Relaxed structures: amorphous Ge20Te74Se6

A learned potential made each cell by melting and quenching, and DFT then relaxed it at 0 K.

A cell of the glass, with its volume free (20 Ge, 6 Se and 74 Te atoms), relaxed in r2SCAN+rVV10:
100
Lattice="15.2019 0 0 0 15.2019 0 0 0 15.2019" pbc="T T T"
Te 4.237 3.485 0.016
Te 1.127 0.3 0.175
Te 12.964 11.724 0.153
Te 5.42 14.533 0.194
Ge 7.539 8.374 0.37
Te 7.12 11.017 0.501
Te 12.579 0.904 0.939
Te 14.095 5.768 0.934
Te 1.317 9.688 1.121
Te 5.296 7.391 1.367
Se 9.884 13.302 1.464
Ge 10.173 1.722 1.712
Ge 10.524 4.179 1.66
Te 9.582 7.957 1.901
Te 1.437 5.476 2.019
Ge 12.314 13.458 2.114
Te 8.293 5.386 2.225
Te 14.007 10.143 2.152
Te 2.648 12.03 2.167
Te 0.359 14.282 2.597
Te 6.619 2.769 2.698
Te 4.448 14.529 2.926
Te 5.914 10.453 2.983
Te 14.207 1.499 3.186
Te 12.654 4.747 3.152
Te 8.982 15.16 3.352
Te 10.289 11.535 3.493
Te 1.831 7.67 3.719
Te 4.424 4.082 4.173
Te 6.3 12.895 4.16
Te 12.12 7.708 4.711
Ge 11.115 13.866 4.761
Se 7.755 1.986 4.913
Te 5.957 6.046 5.371
Te 8.383 8.43 5.38
Te 1.991 1.144 5.551
Te 9.671 4.151 5.612
Te 0.091 4.411 5.814
Te 2.481 5.828 5.86
Te 1.889 13.551 5.875
Te 10.776 9.803 6.046
Te 13.441 11.748 5.997
Te 2.087 10.238 6.348
Te 11.551 1.934 6.657
Te 11.853 5.808 6.762
Te 9.737 13.347 7.114
Te 5.644 14.897 7.146
Ge 9.187 0.808 7.343
Te 6.173 11.151 7.299
Te 7.609 4.788 7.386
Ge 15.09 10.571 7.698
Te 7.165 8.6 7.818
Te 13.3 0.07 8.017
Ge 2.181 1.907 8.029
Ge 3.488 13.496 7.952
Ge 12.185 12.844 8.091
Te 4.182 3.525 8.485
Te 0.223 3.625 8.463
Se 13.634 8.77 8.481
Ge 3.733 10.979 8.541
Te 10.614 7.051 9.059
Te 5.913 1.491 9.223
Se 1.755 7.509 9.567
Te 0.098 12.293 9.6
Te 2.391 15.151 9.718
Te 9.816 4.489 9.829
Te 6.419 12.63 9.892
Te 9.301 0.87 10.008
Ge 11.885 0.559 10.222
Ge 12.766 11.624 10.336
Ge 14.823 8.069 10.437
Te 5.184 7.007 10.537
Te 9.795 9.969 10.573
Te 12.599 3.088 10.698
Te 0.03 1.903 11.413
Se 14.024 6.044 11.411
Te 7.148 10.413 11.402
Ge 3.052 8.142 11.456
Ge 1.067 4.995 11.715
Te 2.632 10.699 11.73
Te 12.729 13.909 11.887
Te 6.945 3.729 12.036
Te 6.366 14.526 12.395
Te 4.334 2.93 12.507
Te 14.828 9.586 12.586
Ge 6.221 6.154 12.742
Te 8.623 13.104 12.982
Te 10.783 10.449 13.221
Te 12.406 8.253 13.258
Se 8.046 7.547 13.368
Te 10.359 0.104 13.512
Ge 12.461 2.665 13.54
Te 1.458 13.418 13.643
Te 2.197 7.024 13.692
Te 15.169 3.462 13.792
Te 4.663 10.591 13.805
Te 11.155 4.857 14.407
Ge 4.487 5.988 14.532
Te 8.462 1.599 14.971
Ge 3.594 12.689 14.973

A cell of the glass, with its volume free (20 Ge, 6 Se and 74 Te atoms), relaxed in r2SCAN+rVV10:
100
Lattice="15.2725 0 0 0 15.2725 0 0 0 15.2725" pbc="T T T"
Te 7.058 11.932 0.059
Ge 9.777 6.08 0.199
Te 7.254 15.058 0.198
Te 10.409 14.314 0.347
Te 13.84 1.28 0.382
Te 1.222 0.65 0.551
Te 10.471 3.571 0.563
Ge 3.331 7.354 0.622
Te 14.629 5.058 1.062
Ge 2.425 11.097 1.065
Te 5.046 2.381 1.543
Te 14.705 7.793 1.723
Te 3.517 13.343 1.849
Te 4.312 9.463 1.88
Te 6.967 4.315 2.032
Te 10.537 10.402 2.231
Ge 7.987 9.284 2.383
Te 2.895 5.656 2.56
Te 9.031 6.732 2.634
Te 0.422 10.639 2.717
Ge 1.435 14.605 2.828
Te 14.492 13.196 3.052
Te 10.703 13.537 3.063
Te 5.444 6.345 3.278
Te 7.41 14.887 3.492
Te 13.834 1.213 3.587
Te 12.625 4.784 3.661
Te 11.162 0.896 4.053
Te 5.222 1.296 4.125
Te 13.025 7.491 4.243
Te 5.871 12.665 4.344
Te 2.297 0.629 4.987
Te 7.638 9.044 5.321
Te 8.846 3.853 5.565
Te 1.255 7.662 5.626
Te 4.194 10.207 5.633
Te 4.321 4.433 5.807
Te 2.123 11.993 5.989
Te 13.501 10.337 6.083
Te 11.417 4.444 6.205
Ge 7.362 11.518 6.168
Te 15.048 0.885 6.253
Te 14.232 13.331 6.444
Te 8.871 15.052 6.783
Te 10.067 9.009 6.93
Ge 0.685 9.984 6.855
Ge 14.232 6.765 6.971
Te 7.29 5.735 7.096
Te 3.515 6.743 7.128
Te 9.64 12.34 7.081
Te 0.264 4.458 7.31
Te 5.827 0.875 7.569
Te 3.496 2.526 7.734
Te 12.373 1.701 8.127
Te 5.601 10.663 8.121
Te 9.155 6.922 8.71
Te 12.196 9.844 8.977
Ge 13.979 3.609 9.169
Se 0.916 9.861 9.164
Ge 9.026 0.492 9.29
Te 14.562 13.287 9.304
Te 3.711 12.509 9.352
Ge 14.385 8.109 9.463
Te 9.928 2.97 9.575
Ge 12.971 15.233 9.996
Te 6.63 0.16 10.234
Te 7.549 4.34 10.323
Te 12.646 5.378 10.447
Te 10.681 14.057 10.438
Te 2.358 1.279 10.488
Te 4.027 5.123 10.662
Ge 0.073 2.538 10.922
Te 1.628 6.468 11.015
Te 10.315 9.286 11.117
Te 7.245 11.041 11.054
Te 1.834 13.976 11.451
Ge 4.793 11.807 11.662
Se 13.816 1.041 11.978
Te 14.092 8.729 12.162
Ge 0.594 4.493 12.403
Se 3.951 9.778 12.634
Te 15.183 11.228 12.586
Ge 8.061 3.917 12.837
Te 8.529 14.931 12.944
Te 10.86 11.223 13.083
Ge 8.314 12.322 13.083
Te 10.393 2.837 13.174
Ge 4.396 4.808 13.235
Te 4.023 13.744 13.236
Se 8.366 6.173 13.539
Te 13.649 5.147 13.591
Te 5.893 2.705 13.683
Ge 2.016 10.367 13.926
Te 2.254 3.828 14.286
Se 5.163 6.7 14.511
Te 1.196 7.885 14.473
Te 7.6 9.161 14.663
Te 13.062 14.021 14.748
Se 11.499 7.601 14.769
Ge 10.149 9.536 15.091

A cell of the glass, with its volume free (20 Ge, 6 Se and 74 Te atoms), relaxed in r2SCAN+rVV10:
100
Lattice="15.4022 0 0 0 15.4022 0 0 0 15.4022" pbc="T T T"
Te 13.548 4.337 0.232
Te 7.024 2.398 0.56
Te 9.04 12.547 0.659
Te 9.708 3.15 0.769
Te 13.644 13.737 0.85
Te 0.123 1.357 1.045
Te 12.903 11.036 1.071
Ge 10.777 14.6 1.41
Te 2.351 15.116 1.54
Se 3.8 3.549 1.713
Te 1.339 11.317 1.727
Te 5.435 13.418 1.652
Te 0.19 7.712 2.063
Te 8.627 7.974 2.127
Te 4.338 7.432 2.435
Te 5.598 10.969 2.941
Te 9.228 0.541 3.149
Ge 3.196 1.671 3.074
Te 11.97 5.16 3.1
Se 7.375 4.48 3.3
Ge 3.217 5.222 3.303
Te 0.579 5.292 3.41
Ge 6.709 6.774 3.428
Te 10.298 11.974 3.405
Ge 14.694 1.488 3.538
Te 12.272 2.459 3.63
Te 10.443 8.479 4.243
Te 5.368 1.004 4.399
Te 13.636 14.594 4.352
Te 8.343 13.65 4.456
Te 1.377 2.394 4.883
Ge 6.143 3.414 5.079
Se 2.932 13.205 5.11
Ge 4.369 11.27 5.229
Ge 11.13 6.165 5.342
Te 2.946 9.061 5.439
Te 3.97 4.709 5.769
Te 6.789 7.283 5.986
Se 15.078 11.52 6.011
Te 8.189 10.046 6.187
Te 10.417 12.067 6.407
Ge 8.886 5.676 6.491
Te 12.28 15.398 6.664
Te 15.181 4.853 6.81
Te 13.238 6.924 6.805
Ge 1.456 12.816 6.939
Te 7.955 3.228 6.967
Te 6.01 11.426 7.271
Te 11.708 9.717 7.515
Se 0.715 15.027 7.473
Te 5.869 0.712 7.93
Ge 3.387 1.855 7.969
Ge 2.454 9.409 7.989
Ge 14.124 10.594 7.975
Te 11.323 3.323 8.218
Ge 13.992 14.593 8.501
Te 9.169 7.013 8.737
Te 0.12 8.51 8.78
Te 4.298 7.867 8.937
Te 2.707 11.789 8.982
Te 14.887 3.346 9.117
Te 3.904 3.871 9.638
Te 10.827 0.904 9.772
Te 13.951 12.374 9.845
Te 3.141 15.174 9.848
Ge 10.715 5.246 9.851
Te 7.06 1.408 10.364
Se 12.605 6.632 10.364
Te 6.162 12.733 10.637
Te 13.468 0.6 10.685
Ge 1.526 3.992 10.668
Te 7.058 5.506 10.955
Te 10.455 13.317 10.972
Ge 5.339 15.135 11.32
Te 4.147 8.194 11.642
Te 1.256 6.443 11.652
Te 1.148 0.056 11.833
Te 9.393 4.279 11.942
Te 6.633 9.383 12.435
Te 8.11 12.954 12.556
Ge 12.315 6.566 12.722
Te 5.373 4.248 12.757
Te 10.624 9.835 12.771
Te 1.572 2.588 12.933
Te 13.148 4.128 12.937
Te 12.096 13.606 13.323
Te 9.871 7.212 13.363
Te 3.398 11.523 13.745
Te 4.806 0.079 13.814
Te 13.941 8.271 13.794
Te 7.622 0.422 14.035
Te 2.037 5.696 14.182
Te 10.779 1.008 14.733
Ge 11.079 11.55 14.685
Te 5.98 8.039 14.802
Te 5.981 11.672 14.757
Te 6.686 5.318 14.953
Te 0.757 12.949 14.989
Ge 15.106 6.445 15.238
Te 2.362 9.466 15.311

A cell of the glass, with its volume free (20 Ge, 6 Se and 74 Te atoms), relaxed in r2SCAN+rVV10:
100
Lattice="15.1993 0 0 0 15.1993 0 0 0 15.1993" pbc="T T T"
Te 4.499 5.176 0.177
Te 11.661 11.265 0.246
Ge 2.681 0.944 0.317
Ge 13.924 14.818 0.415
Te 4.532 12.452 0.528
Te 2.272 9.368 0.732
Te 8.49 9.89 0.655
Ge 11.09 2.745 1.103
Te 12.905 7.174 1.103
Te 6.574 0.974 1.457
Te 3.875 2.908 1.897
Te 6.09 9.139 2.012
Ge 12.348 9.568 2.069
Te 8.897 12.416 2.072
Te 3.189 14.293 2.154
Te 9.575 4.796 2.325
Se 13.205 2.938 2.357
Te 1.823 4.757 2.705
Se 13.856 14.31 2.772
Te 0.987 8.433 2.983
Te 10.002 0.614 3.126
Te 6.431 6.681 3.161
Ge 12.605 1.018 3.543
Se 13.169 6.371 3.527
Te 10.194 9.01 3.523
Te 14.346 10.391 3.583
Ge 10.814 6.516 3.896
Ge 9.32 2.916 4.22
Te 7.3 12.411 4.242
Te 1.388 1.49 4.341
Te 6.742 3.262 4.725
Te 2.849 11.69 4.869
Te 11.4 12.464 4.867
Te 3.1 5.016 5.147
Te 4.422 9.433 5.071
Te 5.024 0.012 5.619
Te 7.416 7.665 5.764
Te 0.672 14.404 5.818
Te 9.141 11.373 6.076
Te 12.663 1.115 6.162
Ge 1.622 3.195 6.312
Te 10.801 3.297 6.333
Te 9.787 6.198 6.303
Te 0.424 7.834 6.311
Ge 4.022 13.092 6.784
Ge 2.89 8.453 6.957
Te 14.399 3.897 7.051
Se 8.551 14.908 7.21
Te 12.555 13.15 7.293
Te 6.732 3.398 7.441
Te 11.924 8.853 7.544
Ge 6.473 0.788 7.64
Te 13.884 10.771 7.745
Se 5.827 11.965 7.856
Te 1.944 13.915 8.203
Te 4.212 6.596 8.258
Te 3.115 2.673 8.39
Te 0.402 6.011 8.418
Te 8.09 8.87 8.516
Te 2.145 10.173 8.738
Ge 5.754 8.386 9.359
Ge 4.58 10.579 9.393
Ge 9.518 14.885 9.386
Te 11.667 1.128 9.558
Te 11.834 5.145 9.877
Te 1.21 1.554 10.043
Ge 12.043 7.735 9.96
Te 9.86 12.373 10.037
Te 5.619 0.285 10.054
Te 9.135 4.811 10.422
Te 13.629 14.468 10.654
Te 14.532 7.882 10.815
Te 8.049 1.22 10.922
Te 0.099 3.842 11.131
Te 5.889 4.589 11.405
Ge 6.295 7.201 11.471
Te 4.444 12.02 11.564
Ge 8.719 6.935 11.893
Te 10.543 8.768 11.867
Te 11.809 12.749 11.982
Te 2.783 7.888 12.11
Te 1.926 11.103 12.261
Te 0.971 13.728 12.504
Te 12.667 2.068 13.055
Te 2.182 4.226 13.077
Te 7.719 13.594 13.21
Te 14.152 9.204 13.288
Se 4.188 0.714 13.629
Te 6.848 10.987 13.663
Te 5.113 7.897 13.761
Ge 6.642 4.486 13.989
Te 11.572 4.34 14.143
Ge 1.08 7.924 14.122
Te 14.331 12.521 14.404
Te 0.21 1.582 14.543
Te 8.301 6.495 14.467
Te 0.372 5.452 14.745
Ge 5.786 14.507 14.742
Te 11.469 0.206 14.876
Te 8.125 2.472 14.911

A cell of the glass, with its volume free (20 Ge, 6 Se and 74 Te atoms), relaxed in r2SCAN+rVV10:
100
Lattice="15.1866 0 0 0 15.1866 0 0 0 15.1866" pbc="T T T"
Ge 13.295 5.497 0.062
Te 0.816 5.639 0.141
Ge 8.88 12.307 0.124
Te 1.507 2.825 0.286
Te 2.286 14.587 0.814
Ge 7.401 0.77 0.9
Ge 8.841 3.67 0.881
Ge 6.761 8.743 1.378
Te 14.244 8.811 1.612
Ge 14.949 14.84 1.814
Te 6.475 3.016 1.855
Ge 12.375 2.632 2.039
Te 8.797 10.358 2.064
Te 11.963 0.05 2.177
Te 12.512 6.673 2.292
Se 7.599 6.695 2.371
Te 4.339 8.961 2.399
Te 4.554 11.773 2.461
Te 4.022 5.689 2.651
Te 7.791 14.268 2.829
Te 10.441 4.131 2.911
Te 12.578 11.323 3.14
Te 15.131 12.445 3.118
Te 14.46 3.589 3.258
Ge 1.243 8.865 3.266
Te 2.869 2.237 3.833
Te 1.594 6.246 3.827
Ge 10.033 15.082 3.963
Te 4.725 0.307 4.077
Te 0.282 1.031 4.203
Te 6.354 11.609 4.619
Ge 7.03 7.157 4.662
Te 10.522 12.637 4.882
Te 7.833 2.949 5.355
Te 5.234 5.375 5.419
Te 12.577 8.743 5.43
Ge 6.013 9.244 5.608
Te 0.049 9.329 5.65
Se 9.205 6.839 5.658
Te 1.284 13.648 5.672
Te 10.291 1.658 5.966
Te 12.745 6.125 6.489
Te 3.601 8.622 6.468
Te 13.727 13.9 6.53
Te 5.677 14.838 6.717
Ge 8.535 4.97 6.955
Te 1.579 3.092 7.27
Te 3.36 11.224 7.284
Te 1.041 5.921 7.61
Te 7.486 9.917 7.693
Te 10.64 13.781 7.675
Te 5.979 2.225 7.864
Te 2.157 15.145 8.03
Te 10.583 4.119 8.291
Te 6.418 5.527 8.254
Se 11.07 11.289 8.404
Ge 14.799 14.9 8.732
Ge 5.413 11.021 8.846
Te 14.898 11.105 8.774
Te 13.722 6.591 9.032
Te 13.668 1.967 9.408
Ge 2.359 3.322 9.721
Te 2.933 5.913 9.72
Te 5.773 13.42 9.781
Te 11.446 8.37 10.013
Te 8.953 2.755 10.143
Te 4.441 1.869 10.265
Te 14.169 13.111 10.549
Te 0.752 9.448 10.681
Ge 10.548 11.832 10.653
Te 10.596 14.436 10.673
Te 9.208 6.987 10.846
Te 4.923 9.501 10.886
Se 8.5 10.715 11.159
Te 0.333 2.605 11.324
Te 5.396 5.683 11.811
Ge 2.76 10.748 11.817
Ge 7.157 12.536 11.844
Te 2.836 13.394 11.871
Te 10.923 3.086 12.008
Te 12.3 10.804 12.304
Te 8.276 14.825 12.431
Te 1.313 6.114 12.587
Ge 10.425 5.577 12.668
Te 12.699 6.814 13.097
Te 14.05 15.023 13.33
Te 3.235 2.535 13.366
Te 3.741 7.341 13.39
Ge 1.086 13.613 13.87
Te 5.631 3.901 13.954
Te 6.672 8.848 13.957
Te 12.339 13.01 14.179
Te 6.225 11.771 14.294
Te 2.608 10.201 14.4
Te 5.806 14.845 14.367
Te 8.588 5.771 14.535
Te 0.056 11.28 14.513
Te 10.283 10.062 14.809
Se 12.666 3.215 14.902
Se 9.334 1.613 14.954

A cell of the glass, with its volume free (20 Ge, 6 Se and 74 Te atoms), relaxed in r2SCAN+rVV10:
100
Lattice="15.2587 0 0 0 15.2587 0 0 0 15.2587" pbc="T T T"
Te 9.462 1.953 0.081
Te 14.691 5.411 0.103
Se 6.28 0.259 0.174
Te 15.078 11.384 0.32
Te 7.751 4.184 0.546
Te 9.352 8.144 0.802
Te 1.02 8.946 0.958
Ge 13.035 2.433 1.801
Te 11.277 11.388 1.848
Se 3.209 6.362 1.863
Te 13.148 7.013 1.948
Te 0.187 3.449 1.977
Te 13.186 15.081 2.046
Te 9.189 13.414 2.065
Te 10.759 5.548 2.212
Te 2.255 14.361 2.297
Se 6.24 8.36 2.366
Ge 5.884 0.382 2.505
Te 4.371 2.482 2.602
Te 2.519 10.216 3.112
Te 4.695 13.34 3.123
Ge 4.076 8.065 3.337
Te 8.219 1.089 3.436
Te 7.11 10.331 3.735
Te 11.655 3.375 3.792
Te 10.925 9.604 3.935
Te 0.076 1.368 4.53
Te 7.301 4.854 4.576
Te 13.813 6.378 4.733
Te 14.374 12.559 4.677
Ge 5.131 3.471 4.881
Te 14.957 8.874 4.964
Te 2.895 4.745 5.364
Ge 12.912 10.504 5.467
Te 2.525 0.857 5.683
Te 4.107 7.193 5.816
Te 3.414 11.625 5.796
Ge 7.468 0.718 5.908
Te 9.843 13.234 5.88
Te 12.746 14.383 5.941
Te 6.139 9.819 6.266
Te 7.04 13.409 6.282
Se 5.442 1.78 6.582
Te 14.122 2.945 6.559
Te 10.588 5.067 6.836
Ge 1.765 13.727 6.796
Se 9.333 1.742 7.005
Ge 8.024 5.488 7.007
Te 11.039 7.837 7.35
Te 7.989 8.04 7.669
Te 1.745 10.28 7.683
Te 13.864 7.162 7.766
Te 12.402 10.745 8.131
Ge 10.406 12.518 8.334
Ge 13.527 14.712 8.472
Te 3.859 13.837 8.613
Te 14.973 1.623 8.79
Ge 8.361 2.187 9.137
Te 6.932 4.412 9.133
Te 1.786 6.007 9.121
Te 8.059 11.644 9.129
Ge 3.427 11.241 9.448
Te 5.319 9.497 9.462
Te 0.023 13.014 9.458
Te 12.985 5.245 9.61
Se 7.12 0.27 9.692
Te 3.698 2.403 9.94
Te 11.309 14.465 9.861
Te 10.546 2.424 10.524
Ge 3.071 0.013 10.728
Ge 15.185 5.748 10.892
Te 3.684 6.226 11.128
Te 0.166 10.02 11.081
Te 11.891 11.033 11.321
Te 0.532 14.909 11.411
Te 8.785 8.114 11.484
Te 8.679 10.909 11.821
Te 9.608 4.717 11.922
Te 11.625 8.356 11.876
Te 2.453 11.402 11.894
Ge 3.002 3.828 12.033
Ge 6.698 0.744 12.109
Te 0.418 3.697 12.446
Te 5.902 10.556 12.379
Te 15.101 7.764 12.626
Te 4.537 14.309 12.561
Te 8.618 14.092 12.868
Te 12.963 1.033 13.351
Ge 6.357 3.843 13.448
Te 11.962 5.057 13.42
Te 5.939 6.584 13.587
Ge 8.593 6.351 14.16
Te 3.912 3.146 14.334
Te 11.192 9.641 14.593
Ge 11.876 2.877 14.87
Te 3.554 7.668 14.953
Te 6.245 11.24 15.102
Te 1.857 13.157 15.101
Te 11.537 14.624 15.054
Ge 7.547 13.463 15.166
